Relaxed structures from a DFT study of an As dangling bond (backed by one As, one Ga and one In) near the interface of Al2O3 on As-terminated In0.5Ga0.5As(001)

They can include metastable forms and reference structures, such as a clean host or a free molecule. Learned potentials proposed many of the starting structures, and made any amorphous part.

A periodic cell (Al58As56Ga24H3In24O81, net moment 1 μB), relaxed in HSE06:
246
Lattice="11.849 0 0 0 11.7451 0 -0.5169 -0.4714 31.2563" pbc="T T T"
As 0.931 0.745 0.223
As 7.945 2.077 0.232
As 4.153 4.725 0.204
As 8.117 7.75 0.27
As 10.659 4.846 0.401
H 5.253 5.758 0.39
As 0.668 6.51 0.495
As 3.459 9.346 0.64
As 9.595 9.699 0.652
In 11.809 2.767 1.563
In 5.788 8.735 1.559
Ga 2.656 11.479 1.601
Ga 8.52 0.013 1.75
In 5.718 2.952 1.68
Ga 2.628 5.729 1.898
Ga 9.008 5.945 1.862
In 11.694 8.62 1.883
As 4.112 1.317 3.016
As 10.088 1.4 3.108
As 7.384 4.423 3.11
As 4.189 7.206 3.183
As 7.246 10.187 3.212
As 1.413 4.133 3.297
As 1.393 10.146 3.3
As 10.142 7.297 3.514
In 5.657 -0.065 4.65
Ga 8.692 2.844 4.582
Ga 2.846 2.739 4.679
In 5.718 5.732 4.692
Ga 2.805 8.654 4.68
In 11.59 11.635 4.668
In 11.722 5.661 4.783
Ga 8.651 8.765 4.77
As 1.415 1.312 6.133
As 7.317 1.381 6.088
As 4.171 4.223 6.167
As 10.026 4.247 6.165
As 1.447 7.205 6.179
As 7.28 7.244 6.168
As 4.126 10.17 6.151
As 10.042 10.2 6.204
Ga 8.669 -0.068 7.609
In 11.675 2.797 7.607
Ga 2.794 5.72 7.612
Ga 8.672 5.771 7.611
In 11.661 8.682 7.626
Ga 2.758 11.607 7.636
In 5.762 2.794 7.656
In 5.713 8.719 7.654
As 4.142 1.329 9.112
As 10.063 1.353 9.078
As 1.401 4.29 9.081
As 7.319 4.315 9.109
As 4.129 7.198 9.083
As 10.039 7.229 9.095
As 1.396 10.153 9.114
As 7.326 10.203 9.092
Ga 2.775 2.831 10.549
Ga 8.719 2.842 10.528
In 5.754 -0.109 10.609
In 11.653 -0.1 10.57
In 11.626 5.739 10.552
In 5.698 5.761 10.594
Ga 2.753 8.639 10.554
Ga 8.68 8.73 10.569
As 1.375 1.419 12.019
As 7.362 1.427 12.031
As 10.072 4.245 12.048
As 1.349 7.197 12.031
As 7.283 7.259 12.033
As 4.172 10.08 11.989
As 4.122 4.27 12.078
As 10.075 10.185 12.052
Ga 2.789 -0.135 13.316
Ga 8.644 5.733 13.412
Ga 8.765 0 13.486
Ga 2.671 5.703 13.514
In -0.204 8.689 13.536
In -0.168 2.859 13.617
In 5.791 2.862 13.565
In 5.702 8.666 13.612
As 4.137 1.274 14.801
As 1.439 10.258 14.83
As 9.978 7.142 14.895
As 7.367 10.313 14.889
As 3.964 7.172 14.982
As 10.116 1.4 15.14
As 7.309 4.441 15.064
As 1.363 4.32 15.18
Ga 8.608 8.694 16.249
In 5.603 -0.169 16.402
Ga 2.789 2.595 16.398
Ga 2.702 8.819 16.409
In 0.008 -0.063 16.541
Ga 8.714 2.991 16.502
In 5.482 5.727 16.553
In -0.234 5.967 16.592
As 6.528 7.966 17.541
As 10.752 9.469 17.531
H 8.449 0.35 17.745
As 2.184 0.625 17.792
As 7.336 1.385 17.761
As 4.589 3.525 17.754
As 0.798 7.998 17.908
As 4.668 9.63 17.892
As 10.019 4.542 18.231
Al 3.022 3.938 19.445
O 9.668 11.417 19.747
O 1.418 4.638 19.75
O 6.903 5.897 19.84
Al -0.16 3.729 19.856
Al 6.937 7.827 19.926
O -0.003 1.939 19.953
Al 8.661 5.702 19.977
Al 1.578 1.05 20.09
Al 7.461 1.739 20.186
O 6.965 9.59 20.196
O 4.516 0.342 20.328
O 8.809 7.482 20.389
Al 10.415 1.007 20.493
O 9.143 2.292 20.514
Al 8.345 10.655 20.516
O 3.832 5.156 20.555
Al 5.618 10.788 20.573
O 2.759 2.489 20.668
O 6.095 2.782 20.713
Al 4.505 1.945 20.789
O 7.13 0.149 20.903
Al 5.486 5.735 20.875
Al 2.13 5.837 21.025
O 5.465 7.499 21.092
O 1.128 -0.131 21.278
O 2.645 7.505 21.412
O 11.158 3.844 21.584
O 8.758 4.938 21.601
O 0.394 6.372 21.6
Al 9.843 8.233 21.68
O -0.312 8.875 21.85
O 9.129 9.858 21.89
Al 9.351 3.296 22.004
Al 4.15 8.306 22.007
O 4.745 10.021 22.001
O 10.506 0.722 22.278
O 6.254 5.111 22.402
Al 1.088 7.839 22.377
Al 0.644 10.387 22.365
O 4.426 2.646 22.51
Al 6.191 3.313 22.465
O 2.001 4.755 22.488
O 7.805 2.531 22.636
Al 0.203 4.967 22.623
Al 2.722 3.193 22.733
Al 7.934 5.866 22.921
O 9.262 7.15 22.99
O 1.93 9.387 23.023
Al 9.736 10.834 23.227
Al 11.428 1.829 23.322
O 1.249 2.42 23.295
Al 4.802 10.964 23.565
O 5.901 0.736 23.745
O 10.114 2.98 23.663
O 4.108 7.711 23.715
O 11.41 10.712 23.823
O 8.474 0.008 24.018
Al 7.481 1.471 24.016
O 3.549 0.5 24.109
O 1.24 7.288 24.079
O 6.134 3.14 24.313
O -0.393 5.152 24.311
O 7.085 7.008 24.253
Al 4.644 1.928 24.431
O 8.33 4.831 24.382
O 6.131 9.993 24.365
Al 2.581 8.557 24.55
O 9.042 9.417 24.525
O 3.227 3.283 24.608
Al 8.797 7.695 24.63
Al 5.384 7.162 24.787
O 3.768 9.956 24.84
Al 9.974 4.267 24.89
O -0.008 1.379 24.993
Al 7.709 10.432 24.955
Al 6.684 4.632 25.097
Al 1.54 2.374 25.198
O 5.105 5.457 25.259
Al 0.823 6.08 25.312
Al -0.119 -0.298 25.396
Al 3.03 -0.311 25.662
O 7.904 1.654 25.806
Al 3.594 4.594 25.804
O 2.477 5.885 25.935
O 1.365 10.728 25.936
O 9.578 6.965 25.96
Al 5.317 9.829 25.983
O 0.995 3.662 26.232
O 2.471 1.287 26.271
O 4.946 1.965 26.254
O 5.326 8.072 26.314
O 2.232 8.421 26.306
O 9.87 3.435 26.442
O 10.339 0.038 26.484
Al 9.527 1.653 26.605
O 7.107 10.231 26.589
Al 6.56 2.331 26.749
O 6.825 4.093 26.745
O 0.305 6.694 26.9
O 4.42 11.093 26.869
Al 10.598 7.534 27.241
O 11.153 9.235 27.263
Al 1.145 9.538 27.336
O 3.511 3.839 27.447
Al 3.504 2.02 27.528
Al 2.152 6.97 27.464
Al 1.114 3.64 27.969
Al 5.209 7.602 28.048
Al 10.636 10.809 27.986
O 3.836 6.51 28.243
Al 9.697 3.697 28.296
Al 6.761 4.835 28.345
Al 7.694 10.004 28.251
O 9.379 1.923 28.37
O 6.902 2.01 28.412
O 6.592 6.568 28.432
O 8.406 8.453 28.382
O 0.474 11.106 28.377
O 1.86 2.111 28.607
O 1.79 8.433 28.648
Al 4.757 11.204 28.633
O 11.359 4.085 28.673
O 1.687 5.269 28.701
O 9.053 11.104 28.703
O 8.468 4.9 28.755
O 10.348 6.741 28.829
O 4.711 9.141 28.781
O 4.46 1.322 28.889
Al 3.617 4.875 28.968
O 6.552 11.16 29.002
Al 8.445 6.849 29.098
Al 7.998 0.793 29.195
O 5.428 4.081 29.208
O 2.988 11.025 29.182
Al 1.561 0.443 29.344
Al -0.083 5.71 29.345
Al 3.068 9.263 29.581
Al 5.676 2.339 29.684
H 9.487 9.442 30.477

A periodic cell (Al58As56Ga24H3In24O81, charge -1), relaxed in HSE06:
246
Lattice="11.849 0 0 0 11.7451 0 -0.5169 -0.4714 31.2563" pbc="T T T"
As 0.941 0.743 0.22
As 7.946 2.078 0.22
As 4.155 4.716 0.19
As 8.123 7.743 0.266
As 10.658 4.827 0.39
H 5.257 5.746 0.386
As 0.664 6.496 0.482
As 3.466 9.341 0.63
As 9.6 9.692 0.647
In 11.813 2.756 1.568
In 5.792 8.724 1.561
Ga 2.66 11.468 1.602
Ga 8.526 0.006 1.745
In 5.721 2.941 1.676
Ga 2.63 5.717 1.888
Ga 9.012 5.929 1.856
In 11.696 8.603 1.882
As 4.119 1.302 3.015
As 10.093 1.385 3.109
As 7.388 4.409 3.109
As 4.193 7.189 3.18
As 7.255 10.175 3.21
As 1.421 4.122 3.295
As 1.396 10.129 3.299
As 10.146 7.278 3.511
Ga 8.696 2.827 4.588
Ga 2.852 2.723 4.683
In 5.722 5.715 4.697
Ga 2.811 8.636 4.683
In 11.594 11.614 4.676
In 5.663 11.663 4.655
In 11.728 5.645 4.789
Ga 8.659 8.746 4.775
As 1.422 1.292 6.135
As 7.326 1.361 6.093
As 4.181 4.2 6.172
As 10.035 4.226 6.168
As 1.457 7.184 6.183
As 7.288 7.224 6.171
As 4.136 10.148 6.152
As 10.05 10.175 6.213
Ga 8.675 -0.093 7.623
In 11.682 2.773 7.62
Ga 2.802 5.696 7.625
Ga 8.682 5.749 7.622
In 11.672 8.655 7.645
Ga 2.766 11.583 7.645
In 5.769 2.769 7.67
In 5.723 8.697 7.666
As 4.153 1.296 9.12
As 10.072 1.325 9.086
As 1.411 4.262 9.09
As 7.332 4.29 9.116
As 4.143 7.171 9.09
As 10.051 7.198 9.108
As 1.411 10.126 9.123
As 7.332 10.179 9.106
Ga 8.728 2.813 10.546
In 5.754 -0.142 10.64
In 11.658 -0.136 10.587
Ga 2.783 2.795 10.565
In 5.713 5.735 10.612
In 11.636 5.702 10.581
Ga 2.771 8.61 10.576
Ga 8.695 8.707 10.59
As 1.386 1.376 12.028
As 7.368 1.399 12.042
As 1.367 7.167 12.039
As 7.304 7.23 12.043
As 4.185 10.04 12.024
As 4.136 4.237 12.08
As 10.086 4.199 12.071
As 10.084 10.159 12.071
Ga 2.782 -0.181 13.357
Ga 8.672 5.711 13.437
Ga 8.764 -0.022 13.522
Ga 2.688 5.666 13.528
In -0.162 2.791 13.649
In 5.798 2.832 13.587
In -0.187 8.654 13.559
In 5.743 8.632 13.654
As 4.141 1.24 14.816
As 9.995 7.125 14.905
As 1.435 10.214 14.875
As 7.416 10.259 14.928
As 3.993 7.129 14.99
As 7.32 4.416 15.073
As 10.144 1.326 15.181
As 1.373 4.275 15.172
Ga 8.832 8.779 16.347
In 5.613 -0.22 16.4
Ga 2.767 2.542 16.413
Ga 2.675 8.725 16.428
Ga 8.738 2.96 16.494
In 5.519 5.72 16.597
In -0.182 5.972 16.572
In -0.093 11.45 16.662
As 6.582 7.976 17.518
H 8.428 0.335 17.72
As 7.323 1.376 17.739
As 2.125 0.592 17.788
As 4.569 3.494 17.768
As 4.675 9.594 17.898
As 0.87 7.897 17.97
As 10.691 9.396 17.978
As 10.014 4.556 18.21
Al 3.001 3.955 19.438
O 9.575 -0.218 19.744
O 1.398 4.648 19.749
Al -0.181 3.749 19.847
O 6.88 5.885 19.827
Al 6.923 7.833 19.905
O -0.014 1.962 19.962
Al 8.638 5.701 19.959
Al 1.565 1.058 20.083
Al 7.462 1.732 20.158
O 6.945 9.594 20.198
O 4.479 0.358 20.326
O 8.769 7.472 20.401
Al 10.388 1.061 20.492
O 9.121 2.342 20.516
O 3.814 5.176 20.543
Al 8.312 10.671 20.503
Al 5.58 10.791 20.53
Al 4.506 1.972 20.746
O 2.742 2.514 20.688
O 6.107 2.791 20.702
O 7.086 0.159 20.896
Al 5.471 5.743 20.866
Al 2.108 5.868 20.998
O 5.456 7.503 21.09
O 1.122 -0.105 21.292
O 2.634 7.524 21.42
O 11.148 3.86 21.586
O 8.747 4.958 21.596
O 0.378 6.395 21.598
Al 9.837 8.255 21.642
O -0.318 8.895 21.855
O 9.128 9.885 21.868
Al 9.336 3.324 22.006
Al 4.145 8.317 21.995
O 4.724 10.033 21.987
O 10.491 0.751 22.274
Al 6.19 3.326 22.449
O 6.245 5.127 22.401
Al 1.078 7.856 22.377
Al 0.637 10.403 22.36
O 4.428 2.664 22.493
O 1.994 4.778 22.47
O 7.802 2.554 22.65
Al 0.201 4.985 22.613
Al 2.713 3.202 22.667
Al 7.93 5.897 22.901
O 9.265 7.176 22.976
O 1.917 9.406 23.03
Al 9.733 10.869 23.199
Al 11.425 1.859 23.306
O 1.247 2.446 23.28
Al 4.794 10.983 23.542
O 5.893 0.75 23.749
O 10.107 3.001 23.665
O 4.103 7.732 23.711
O 11.4 10.739 23.814
O 8.467 0.024 24.008
Al 7.472 1.484 24.01
O 3.539 0.52 24.094
O 1.237 7.301 24.08
O 7.084 7.034 24.243
O 6.124 3.159 24.309
O -0.395 5.17 24.306
O 6.122 10.005 24.348
Al 4.633 1.953 24.408
O 8.327 4.861 24.37
Al 2.578 8.574 24.54
O 9.039 9.435 24.517
O 3.223 3.303 24.591
Al 8.802 7.715 24.612
Al 5.384 7.186 24.774
O 3.762 9.978 24.831
Al 9.967 4.292 24.879
Al 7.702 10.443 24.933
O -0.007 1.409 24.98
Al 6.679 4.655 25.074
Al 1.546 2.404 25.172
O 5.103 5.482 25.25
Al 0.824 6.087 25.307
Al -0.121 -0.268 25.379
Al 3.024 -0.287 25.645
O 7.903 1.673 25.799
Al 3.593 4.611 25.784
O 2.481 5.906 25.933
O 1.358 10.753 25.929
O 9.578 6.988 25.951
Al 5.308 9.852 25.964
O 4.939 1.983 26.242
O 0.999 3.688 26.218
O 2.464 1.31 26.258
O 5.322 8.095 26.305
O 2.23 8.445 26.3
O 9.866 3.461 26.434
O 10.343 0.065 26.475
Al 9.527 1.677 26.59
O 7.1 10.253 26.572
Al 6.554 2.356 26.729
O 6.822 4.117 26.727
O 0.308 6.707 26.899
O 4.411 11.113 26.86
Al 10.601 7.552 27.229
O 11.152 9.253 27.259
Al 1.144 9.561 27.326
O 3.51 3.858 27.434
Al 3.505 2.039 27.509
Al 2.157 6.994 27.452
Al 1.117 3.657 27.954
Al 5.209 7.623 28.037
Al 10.635 10.832 27.972
O 3.837 6.533 28.24
Al 7.689 10.027 28.233
Al 9.696 3.717 28.285
Al 6.761 4.854 28.326
O 9.377 1.944 28.358
O 6.899 2.036 28.396
O 6.591 6.587 28.42
O 8.394 8.476 28.381
O 0.473 11.125 28.373
O 1.857 2.128 28.597
O 1.79 8.454 28.641
Al 4.754 11.225 28.62
O 11.36 4.106 28.657
O 8.467 4.92 28.743
O 1.691 5.284 28.693
O 9.05 11.124 28.687
O 10.346 6.762 28.819
O 4.712 9.162 28.773
O 4.457 1.343 28.877
Al 3.617 4.893 28.954
O 6.55 11.184 28.985
Al 8.441 6.868 29.087
Al 7.996 0.815 29.176
O 5.429 4.103 29.195
O 2.989 11.043 29.181
Al 1.562 0.461 29.337
Al -0.078 5.732 29.322
Al 3.07 9.28 29.574
Al 5.673 2.36 29.67
H 9.493 9.436 30.472

A periodic cell (Al116As112Ga48H8In48O162), relaxed in HSE06:
494
Lattice="11.849 11.7451 0 -11.849 11.7451 0 -0.5169 -0.4714 31.2563" pbc="T T T"
As 4.157 4.727 0.199
As -10.913 12.476 0.224
As 0.936 12.476 0.224
As -3.904 13.807 0.239
As 7.945 13.807 0.239
As 4.157 16.472 0.199
As -3.724 7.733 0.274
As -3.724 19.478 0.274
As -1.199 4.835 0.396
H 5.257 5.761 0.386
As -1.199 16.58 0.396
H 5.257 17.507 0.386
As 0.667 6.499 0.491
As 0.667 18.244 0.491
As -8.384 9.356 0.632
As 3.466 9.356 0.632
As -2.243 9.687 0.647
As 9.606 9.687 0.647
In -6.056 8.721 1.545
In 5.793 8.721 1.545
In -0.044 2.754 1.556
Ga -9.184 11.481 1.61
Ga 2.665 11.481 1.61
In -0.044 14.499 1.556
In -6.12 14.696 1.666
In 5.729 14.696 1.666
Ga -3.321 11.745 1.753
Ga 8.528 11.745 1.753
Ga 2.629 5.722 1.897
Ga -2.839 5.928 1.873
In -0.146 8.608 1.879
Ga 2.629 17.467 1.897
Ga -2.839 17.673 1.873
In -0.146 20.353 1.879
As -7.724 13.068 3.01
As 4.125 13.068 3.01
As -4.466 4.407 3.116
As -1.759 13.136 3.108
As 10.09 13.136 3.108
As -4.466 16.152 3.116
As 4.19 7.2 3.176
As -4.603 10.171 3.205
As 7.246 10.171 3.205
As 4.19 18.945 3.176
As 1.42 4.114 3.286
As 1.398 10.134 3.297
As 1.42 15.859 3.286
As 1.398 21.879 3.297
As -1.701 7.291 3.513
As -1.701 19.036 3.513
In -6.19 11.669 4.637
In 5.659 11.669 4.637
Ga -3.155 14.574 4.591
Ga 8.694 14.574 4.591
In 5.717 5.725 4.686
Ga 2.805 8.641 4.683
In -0.258 11.618 4.662
In 11.592 11.618 4.662
Ga -8.996 14.473 4.683
Ga 2.853 14.473 4.683
In 5.717 17.47 4.686
Ga 2.805 20.386 4.683
In -0.123 5.644 4.766
Ga -3.197 8.754 4.771
Ga 8.652 8.754 4.771
In -0.123 17.389 4.766
As -7.718 10.163 6.141
As 4.131 10.163 6.141
As -10.427 13.033 6.125
As 1.422 13.033 6.125
As -4.529 13.101 6.085
As 7.32 13.101 6.085
As -1.816 4.239 6.161
As 4.177 4.215 6.164
As -4.564 7.223 6.163
As 1.451 7.179 6.171
As -1.805 10.19 6.204
As 10.044 10.19 6.204
As -1.816 15.984 6.161
As 4.177 15.96 6.164
As 1.451 18.924 6.171
As -4.564 18.969 6.163
In -0.169 2.777 7.592
Ga 2.796 5.703 7.616
Ga -3.172 5.755 7.615
In -6.13 8.706 7.638
In -0.182 8.66 7.611
In 5.719 8.706 7.638
Ga -9.085 11.589 7.639
Ga 2.764 11.589 7.639
Ga -3.177 11.659 7.617
Ga 8.672 11.659 7.617
In -6.082 14.521 7.646
In -0.169 14.523 7.592
In 5.767 14.521 7.646
Ga 2.796 17.448 7.616
Ga -3.172 17.5 7.615
In -0.182 20.405 7.611
As -4.522 4.288 9.104
As 1.405 4.261 9.074
As -1.801 7.214 9.091
As 4.137 7.188 9.072
As -10.445 10.121 9.106
As 1.404 10.121 9.106
As -4.52 10.177 9.091
As 7.329 10.177 9.091
As -7.7 13.059 9.106
As -1.78 13.087 9.073
As 4.149 13.059 9.106
As 10.069 13.087 9.073
As -4.522 16.033 9.104
As 1.405 16.006 9.074
As 4.137 18.933 9.072
As -1.801 18.959 9.091
In -0.196 -0.133 10.549
Ga -3.126 2.821 10.535
Ga 2.778 2.807 10.547
In -0.224 5.706 10.543
In -0.196 11.613 10.549
Ga -3.126 14.566 10.535
Ga 2.778 14.552 10.547
In -0.224 17.451 10.543
In 5.701 5.739 10.576
Ga 2.769 8.62 10.556
Ga -3.157 8.711 10.57
Ga 8.692 8.711 10.57
In -6.096 11.612 10.603
In 5.753 11.612 10.603
In 5.701 17.485 10.576
Ga 2.769 20.365 10.556
As -4.551 7.226 12.013
As 1.362 7.162 12.011
As -7.669 10.059 12
As 4.18 10.059 12
As -10.471 13.124 11.998
As -4.487 13.144 12.024
As 1.378 13.124 11.998
As 7.362 13.144 12.024
As 1.362 18.907 12.011
As -4.551 18.971 12.013
As -1.769 4.218 12.055
As 4.127 4.253 12.065
As -1.772 10.172 12.051
As 10.077 10.172 12.051
As -1.769 15.963 12.055
As 4.127 15.998 12.065
Ga -9.059 11.594 13.32
Ga 2.79 11.594 13.32
Ga -3.196 5.714 13.416
Ga -3.196 17.459 13.416
Ga 2.673 5.675 13.503
In -0.188 8.656 13.502
Ga -3.092 11.728 13.498
Ga 8.757 11.728 13.498
Ga 2.673 17.42 13.503
In -0.188 20.402 13.502
In -0.168 2.793 13.604
In -6.101 8.645 13.594
In 5.748 8.645 13.594
In -0.168 14.539 13.604
In -6.057 14.585 13.551
In 5.792 14.585 13.551
As -10.428 10.245 14.824
As 1.421 10.245 14.824
As -7.707 13.002 14.802
As 4.142 13.002 14.802
As -1.876 7.15 14.873
As 4.01 7.133 14.944
As -4.449 10.268 14.9
As 7.4 10.268 14.9
As -1.876 18.895 14.873
As 4.01 18.878 14.944
As -1.716 1.344 15.15
As 1.384 4.245 15.149
As -4.543 4.416 15.058
As -1.716 13.089 15.15
As 1.384 15.99 15.149
As -4.543 16.161 15.058
Ga -3.069 8.78 16.315
Ga 8.78 8.78 16.315
Ga -9.005 8.869 16.295
Ga 2.844 8.869 16.295
In -6.226 11.549 16.377
In 5.623 11.549 16.377
Ga -9.066 14.274 16.427
Ga 2.783 14.274 16.427
Ga -3.148 2.937 16.471
In -0.326 5.794 16.483
Ga -3.148 14.682 16.471
In -0.326 17.539 16.483
In 5.513 5.725 16.573
In -11.934 11.516 16.614
In -0.085 11.516 16.614
In 5.513 17.47 16.573
As -5.276 7.978 17.514
As 0.734 7.989 17.501
As 6.573 7.978 17.514
As 0.734 19.734 17.501
H -3.42 12.078 17.734
H 8.429 12.078 17.734
As -9.723 12.317 17.787
As 2.126 12.317 17.787
As -4.529 13.113 17.764
As 7.32 13.113 17.764
As -7.275 15.264 17.765
As 4.574 15.264 17.765
As -1.209 9.473 17.919
As -7.163 9.6 17.872
As 4.686 9.6 17.872
As -1.209 21.218 17.919
As -1.857 4.514 18.25
As -1.857 16.259 18.25
H 1.05 7.69 18.952
H 1.05 19.435 18.952
Al 3.013 3.958 19.446
Al 3.013 15.703 19.446
O -2.248 11.516 19.743
O 9.602 11.516 19.743
O 1.413 4.667 19.757
O -4.966 5.906 19.83
O 1.413 16.413 19.757
O -4.966 17.651 19.83
Al -0.162 3.752 19.867
Al -4.931 7.85 19.908
Al 6.918 7.85 19.908
Al -0.162 15.497 19.867
O -0.003 1.966 19.967
Al -3.211 5.718 19.976
O -0.003 13.711 19.967
Al -3.211 17.464 19.976
Al -10.28 12.8 20.081
Al 1.569 12.8 20.081
O -4.904 9.621 20.192
O 6.945 9.621 20.192
Al -4.38 13.492 20.191
Al 7.469 13.492 20.191
O -7.327 12.104 20.316
O 4.522 12.104 20.316
O -3.073 7.492 20.401
O -3.073 19.237 20.401
Al -1.447 1.058 20.503
O -2.715 2.342 20.524
Al -3.517 10.679 20.516
Al 8.332 10.679 20.516
Al -1.447 12.803 20.503
O -2.715 14.087 20.524
O 3.826 5.17 20.565
Al -6.223 10.826 20.616
Al 5.626 10.826 20.616
O 3.826 16.915 20.565
O -9.099 14.248 20.662
O 2.751 14.248 20.662
O -5.745 14.542 20.71
O 6.104 14.542 20.71
Al -7.343 13.715 20.76
Al 4.506 13.715 20.76
Al -6.369 5.754 20.879
Al 5.48 5.754 20.879
O -4.725 11.916 20.945
O 7.124 11.916 20.945
Al 2.137 5.844 21.047
Al 2.137 17.589 21.047
O -6.393 7.519 21.09
O 5.456 7.519 21.09
O -10.722 11.626 21.28
O 1.127 11.626 21.28
O 2.638 7.524 21.408
O 2.638 19.269 21.408
O -0.697 3.869 21.593
O -3.101 4.964 21.604
O 0.398 6.388 21.603
O -0.697 15.615 21.593
O -3.101 16.709 21.604
O 0.398 18.133 21.603
Al -2.011 8.254 21.662
Al -2.011 20 21.662
O -0.31 8.888 21.848
O -0.31 20.633 21.848
O -2.713 9.884 21.877
O 9.136 9.884 21.877
Al -2.508 3.329 22.016
Al -7.704 8.325 22.009
Al 4.145 8.325 22.009
O -7.113 10.042 22.013
O 4.736 10.042 22.013
Al -2.508 15.074 22.016
O -1.349 0.748 22.281
O -1.349 12.493 22.281
O -5.602 5.131 22.405
Al 1.084 7.854 22.387
Al -11.206 10.402 22.367
Al 0.643 10.402 22.367
O -5.602 16.876 22.405
Al 1.084 19.599 22.387
O 1.997 4.765 22.501
O -7.426 14.403 22.498
O 4.423 14.403 22.498
Al -5.663 15.075 22.461
Al 6.186 15.075 22.461
O 1.997 16.51 22.501
Al 0.199 4.987 22.632
O -4.048 14.3 22.648
O 7.801 14.3 22.648
Al 0.199 16.732 22.632
Al 2.72 3.196 22.724
Al 2.72 14.941 22.724
Al -3.92 5.896 22.92
Al -3.92 17.642 22.92
O -2.579 7.173 22.985
O -9.922 9.4 23.029
O 1.927 9.4 23.029
O -2.579 18.918 22.985
Al -2.115 10.858 23.221
Al 9.734 10.858 23.221
Al -0.427 1.851 23.328
O 1.247 2.429 23.297
Al -0.427 13.596 23.328
O 1.247 14.174 23.297
Al -7.053 10.981 23.577
Al 4.796 10.981 23.577
O -1.739 3.004 23.671
O -7.744 7.726 23.714
O 4.105 7.726 23.714
O -1.739 14.749 23.671
O -0.442 10.733 23.819
O -5.953 12.494 23.753
O 5.896 12.494 23.753
O -0.442 22.478 23.819
O -3.379 11.771 24.017
O 8.47 11.771 24.017
Al -4.375 13.232 24.018
Al 7.474 13.232 24.018
O 1.241 7.297 24.085
O -8.306 12.261 24.113
O 3.543 12.261 24.113
O 1.241 19.042 24.085
O -4.762 7.042 24.241
O -4.762 18.787 24.241
O -0.397 5.172 24.318
O -5.725 14.9 24.312
O 6.124 14.9 24.312
O -0.397 16.917 24.318
O -3.526 4.857 24.383
O -5.72 10.008 24.368
O 6.129 10.008 24.368
Al -7.209 13.688 24.431
Al 4.64 13.688 24.431
O -3.526 16.602 24.383
O -2.805 9.44 24.518
O 9.044 9.44 24.518
O 3.228 3.295 24.606
Al -3.046 7.718 24.623
Al -9.268 8.57 24.554
Al 2.581 8.57 24.554
O 3.228 15.041 24.606
Al -3.046 19.463 24.623
Al -6.461 7.181 24.782
Al 5.388 7.181 24.782
O -8.084 9.97 24.845
O 3.766 9.97 24.845
Al -1.883 4.291 24.896
Al -1.883 16.036 24.896
O -0.014 1.4 24.999
Al -4.141 10.449 24.953
Al 7.708 10.449 24.953
O -0.014 13.145 24.999
Al -5.168 4.641 25.095
Al -5.168 16.386 25.095
Al 1.539 2.39 25.197
Al 1.539 14.135 25.197
O 5.108 5.476 25.257
Al 0.825 6.087 25.319
O 5.108 17.221 25.257
Al 0.825 17.832 25.319
Al -11.971 11.465 25.395
Al -0.122 11.465 25.395
Al -8.823 11.45 25.665
Al 3.026 11.45 25.665
Al 3.597 4.609 25.8
O -3.948 13.414 25.808
O 7.901 13.414 25.808
Al 3.597 16.354 25.8
O 2.482 5.902 25.938
O -10.489 10.742 25.934
O 1.36 10.742 25.934
O 2.481 17.647 25.938
O -2.269 6.985 25.955
Al -6.531 9.843 25.986
Al 5.318 9.843 25.986
O -2.27 18.73 25.955
O 0.998 3.683 26.229
O 0.998 15.428 26.229
O -6.523 8.086 26.312
O 5.326 8.086 26.312
O 2.23 8.436 26.309
O -9.383 13.047 26.274
O 2.466 13.047 26.274
O -6.906 13.723 26.256
O 4.943 13.723 26.256
O 2.23 20.181 26.309
O -1.983 3.453 26.445
O -1.983 15.198 26.445
O -1.515 11.796 26.482
O 10.334 11.796 26.482
Al -2.323 1.669 26.603
O -4.74 10.244 26.589
O 7.109 10.244 26.589
Al -2.323 13.414 26.603
O -5.028 15.85 26.743
O 6.821 15.85 26.743
Al -5.292 14.088 26.752
Al 6.557 14.088 26.752
O 0.306 6.705 26.906
O -7.429 11.11 26.869
O 4.42 11.11 26.869
O 0.306 18.45 26.906
Al -1.252 7.548 27.24
Al -1.252 19.293 27.24
O -0.698 9.248 27.264
Al 1.143 9.553 27.336
O -0.698 20.993 27.264
Al 1.143 21.298 27.336
O 3.511 3.853 27.445
O 3.511 15.599 27.445
Al 2.155 6.985 27.467
Al -8.345 13.779 27.528
Al 3.504 13.779 27.528
Al 2.155 18.73 27.467
Al 1.117 3.654 27.967
Al -6.638 7.615 28.047
Al 5.211 7.615 28.047
Al -1.215 10.823 27.984
Al 10.634 10.823 27.984
Al 1.117 15.4 27.967
O 3.838 6.526 28.246
O 3.838 18.271 28.246
Al -2.151 3.708 28.301
Al -5.088 4.847 28.342
Al -4.155 10.016 28.251
Al 7.694 10.016 28.251
Al -2.151 15.453 28.301
Al -5.088 16.592 28.342
O -2.47 1.935 28.37
O -5.257 6.58 28.429
O 6.592 6.58 28.429
O -3.447 8.465 28.386
O 8.402 8.464 28.386
O -11.376 11.122 28.374
O 0.473 11.122 28.374
O -2.47 13.68 28.37
O -4.947 13.771 28.417
O 6.902 13.771 28.417
O 1.859 2.126 28.608
O 1.789 8.447 28.649
Al -7.091 11.219 28.632
Al 4.758 11.219 28.632
O 1.859 13.871 28.608
O 1.789 20.192 28.649
O -0.487 4.1 28.67
O 1.691 5.284 28.698
O -2.796 11.116 28.704
O 9.053 11.116 28.704
O -0.487 15.845 28.67
O 1.691 17.029 28.698
O -3.381 4.912 28.753
O -1.502 6.754 28.827
O -7.136 9.157 28.776
O 4.713 9.157 28.776
O -3.381 16.657 28.753
O -1.502 18.499 28.827
O -7.39 13.081 28.89
O 4.459 13.081 28.89
Al 3.619 4.889 28.966
O -5.297 11.174 28.999
O 6.552 11.174 28.999
Al 3.619 16.634 28.966
Al -3.405 6.858 29.098
Al -3.405 18.603 29.098
O -8.862 11.038 29.177
O 2.987 11.038 29.177
Al -3.852 12.549 29.194
Al 7.997 12.549 29.194
O -6.42 15.839 29.206
O 5.429 15.839 29.206
Al -0.079 5.727 29.335
Al -10.288 12.2 29.343
Al 1.561 12.2 29.343
Al -0.079 17.472 29.335
Al -8.779 9.278 29.577
Al 3.07 9.278 29.577
Al -6.176 14.097 29.686
Al 5.673 14.097 29.686
H -2.358 9.434 30.471
H -2.358 21.179 30.471
